Relaxed crystal structures

Ca2MnSbO6 (P-1), relaxed in r2SCAN+U:
{"group": "P-1", "cell": {"a": 5.502, "b": 5.644, "c": 7.573, "alpha": 90.45, "beta": 90.37, "gamma": 85.89}, "sites": [["Ca", "2i", 0.9839, 0.0514, 0.251], ["Ca", "2i", 0.5021, 0.5518, 0.2501], ["Mn", "1c", 0, 0.5, 0], ["Mn", "1f", 0.5, 0, 0.5], ["Sb", "1d", 0.5, 0, 0], ["Sb", "1g", 0, 0.5, 0.5], ["O", "2i", 0.684, 0.2773, 0.0491], ["O", "2i", 0.1973, 0.2078, 0.9493], ["O", "2i", 0.0914, 0.4658, 0.2455], ["O", "2i", 0.719, 0.3144, 0.4562], ["O", "2i", 0.2039, 0.1979, 0.5469], ["O", "2i", 0.4065, 0.9713, 0.2537]]}

Ba2MnSbO6 (R-3m), relaxed in r2SCAN+U:
{"group": "R-3m", "cell": {"a": 5.868, "c": 29.282}, "sites": [["Ba", "6c", 0, 0, 0.1279], ["Ba", "6c", 0, 0, 0.289], ["Mn", "3a", 0, 0, 0], ["Mn", "3b", 0, 0, 0.5], ["Sb", "6c", 0, 0, 0.4098], ["O", "18h", 0.1468, 0.8532, 0.4589], ["O", "18h", 0.4968, 0.5032, 0.2903]]}

Na3Mn2Sb3O12 (R3), relaxed in r2SCAN+U:
{"group": "R3", "cell": {"a": 5.253, "c": 30.783}, "sites": [["Mn", "3a", 0, 0, 0.0806], ["Mn", "3a", 0, 0, 0.1717], ["Na", "3a", 0, 0, 0.3222], ["Sb", "3a", 0, 0, 0.4207], ["Sb", "3a", 0, 0, 0.5765], ["Na", "3a", 0, 0, 0.6848], ["Na", "3a", 0, 0, 0.8117], ["Sb", "3a", 0, 0, 0.9161], ["O", "9b", 0.6878, 0.9502, 0.1214], ["O", "9b", 0.3335, 0.0544, 0.3828], ["O", "9b", 0.6773, 0.9608, 0.6148], ["O", "9b", 0.3228, 0.0261, 0.8764]]}

Ag3Mn2Sb3O12 (R3), relaxed in r2SCAN+U:
{"group": "R3", "cell": {"a": 5.285, "c": 31.787}, "sites": [["Mn", "3a", 0, 0, 0.0815], ["Mn", "3a", 0, 0, 0.1721], ["Ag", "3a", 0, 0, 0.321], ["Sb", "3a", 0, 0, 0.42], ["Sb", "3a", 0, 0, 0.5753], ["Ag", "3a", 0, 0, 0.6828], ["Ag", "3a", 0, 0, 0.8046], ["Sb", "3a", 0, 0, 0.9116], ["O", "9b", 0.6866, 0.9354, 0.1208], ["O", "9b", 0.3355, 0.054, 0.3841], ["O", "9b", 0.6718, 0.9555, 0.6109], ["O", "9b", 0.3287, 0.025, 0.8753]]}

Na3Mn2Sb3O12 (P1), relaxed in r2SCAN+U:
{"group": "P1", "cell": {"a": 11.857, "b": 5.919, "c": 5.903, "alpha": 52.48, "beta": 52.63, "gamma": 52.56}, "sites": [["Mn", "1a", 0.079, 0.158, 0.158], ["Mn", "1a", 0.1683, 0.3596, 0.3655], ["Sb", "1a", 0.5788, 0.1458, 0.1541], ["Sb", "1a", 0.4078, 0.8431, 0.8415], ["Sb", "1a", 0.9272, 0.8223, 0.8325], ["Na", "1a", 0.6862, 0.35, 0.3461], ["Na", "1a", 0.3196, 0.6245, 0.6304], ["Na", "1a", 0.8124, 0.6313, 0.6405], ["O", "1a", 0.2719, 0.9632, 0.1972], ["O", "1a", 0.7804, 0.9553, 0.1868], ["O", "1a", 0.0999, 0.539, 0.9785], ["O", "1a", 0.5902, 0.5542, 0.9527], ["O", "1a", 0.9851, 0.1869, 0.5478], ["O", "1a", 0.4804, 0.1848, 0.5561], ["O", "1a", 0.2089, 0.0652, 0.7904], ["O", "1a", 0.7208, 0.0232, 0.7967], ["O", "1a", 0.9101, 0.4208, 0.039], ["O", "1a", 0.3858, 0.4301, 0.0575], ["O", "1a", 0.0336, 0.789, 0.4217], ["O", "1a", 0.5128, 0.7931, 0.4389]]}

K3Mn2Sb3O12 (P1), relaxed in r2SCAN+U:
{"group": "P1", "cell": {"a": 13.219, "b": 7.509, "c": 7.179, "alpha": 41.76, "beta": 45.33, "gamma": 43.76}, "sites": [["Mn", "1a", 0.08, 0.16, 0.16], ["Mn", "1a", 0.2387, 0.4984, 0.4864], ["Sb", "1a", 0.5918, 0.1511, 0.1514], ["Sb", "1a", 0.4212, 0.8308, 0.8318], ["Sb", "1a", 0.9172, 0.8227, 0.8228], ["K", "1a", 0.6338, 0.4333, 0.3505], ["K", "1a", 0.2457, 0.8164, 0.6625], ["K", "1a", 0.8983, 0.5293, 0.6034], ["O", "1a", 0.2932, 0.8677, 0.195], ["O", "1a", 0.8074, 0.902, 0.1506], ["O", "1a", 0.1188, 0.4997, 0.907], ["O", "1a", 0.6147, 0.5135, 0.9272], ["O", "1a", 0.9941, 0.132, 0.5255], ["O", "1a", 0.4863, 0.1581, 0.5346], ["O", "1a", 0.2057, 0.11, 0.8069], ["O", "1a", 0.6976, 0.073, 0.8303], ["O", "1a", 0.9002, 0.4553, 0.0546], ["O", "1a", 0.3877, 0.4721, 0.0721], ["O", "1a", 0.0189, 0.8435, 0.4281], ["O", "1a", 0.5095, 0.848, 0.4536]]}

Li3Mn2Sb3O12 (P1), relaxed in r2SCAN+U:
{"group": "P1", "cell": {"a": 11.411, "b": 5.636, "c": 5.638, "alpha": 54.39, "beta": 54.05, "gamma": 54.03}, "sites": [["Mn", "1a", 0.078, 0.156, 0.156], ["Mn", "1a", 0.1727, 0.3522, 0.3637], ["Sb", "1a", 0.5829, 0.1457, 0.154], ["Sb", "1a", 0.4129, 0.8403, 0.8439], ["Sb", "1a", 0.9292, 0.8275, 0.8318], ["Li", "1a", 0.7023, 0.3478, 0.3568], ["Li", "1a", 0.3183, 0.6146, 0.6187], ["Li", "1a", 0.803, 0.6367, 0.6343], ["O", "1a", 0.2721, 0.9441, 0.2254], ["O", "1a", 0.7829, 0.9452, 0.2122], ["O", "1a", 0.115, 0.5401, 0.9478], ["O", "1a", 0.6037, 0.5598, 0.9437], ["O", "1a", 0.975, 0.2179, 0.5477], ["O", "1a", 0.4708, 0.2125, 0.561], ["O", "1a", 0.2119, 0.0466, 0.7914], ["O", "1a", 0.7246, 0.0338, 0.7762], ["O", "1a", 0.903, 0.4209, 0.0447], ["O", "1a", 0.391, 0.4227, 0.0512], ["O", "1a", 0.0316, 0.7887, 0.4163], ["O", "1a", 0.5252, 0.7719, 0.4348]]}

Na3Mn2Sb3O12 (P1), relaxed in r2SCAN+U:
{"group": "P1", "cell": {"a": 5.238, "b": 10.638, "c": 5.901, "alpha": 47.39, "beta": 90.19, "gamma": 90.15}, "sites": [["Mn", "1a", 0, 0.16, 0.16], ["Mn", "1a", 0.0057, 0.346, 0.3717], ["Sb", "1a", 0.5054, 0.6501, 0.1613], ["Sb", "1a", -0.0001, 0.8427, 0.8204], ["Sb", "1a", 0.5041, 0.3284, 0.8614], ["Na", "1a", 0.5003, 0.8628, 0.3482], ["Na", "1a", 0.0041, 0.6361, 0.6276], ["Na", "1a", 0.5031, 0.1264, 0.6549], ["O", "1a", 0.2899, 0.2546, 0.2077], ["O", "1a", 0.804, 0.7596, 0.1844], ["O", "1a", 0.8266, 0.3708, 0.9789], ["O", "1a", 0.3203, 0.868, 0.9603], ["O", "1a", 0.8876, 0.0835, 0.5485], ["O", "1a", 0.3932, 0.5695, 0.5643], ["O", "1a", 0.1901, 0.2444, 0.7956], ["O", "1a", 0.699, 0.7328, 0.7965], ["O", "1a", 0.6941, 0.118, 0.0505], ["O", "1a", 0.1774, 0.6044, 0.0542], ["O", "1a", 0.1178, 0.93, 0.4206], ["O", "1a", 0.6419, 0.4128, 0.4428]]}

Na3Mn2Sb3O12 (P2), relaxed in r2SCAN+U:
{"group": "P2", "cell": {"a": 5.246, "b": 9.182, "c": 5.962, "beta": 108.59}, "sites": [["Mn", "1a", 0, 0.83, 0], ["Mn", "1c", 0.5, 0.9936, 0], ["Sb", "1a", 0, 0.1678, 0], ["Sb", "1c", 0.5, 0.3416, 0], ["Sb", "1c", 0.5, 0.6713, 0], ["Na", "1d", 0.5, 0.49, 0.5], ["Na", "1d", 0.5, 0.1218, 0.5], ["Na", "1b", 0, 0.6806, 0.5], ["O", "2e", 0.2081, 1.0001, 0.1788], ["O", "2e", 0.6865, 0.5057, 0.206], ["O", "2e", 0.2644, 0.3103, 0.2006], ["O", "2e", 0.2479, 0.6939, 0.188], ["O", "2e", 0.7453, 0.185, 0.1905], ["O", "2e", 0.7597, 0.8212, 0.186]]}
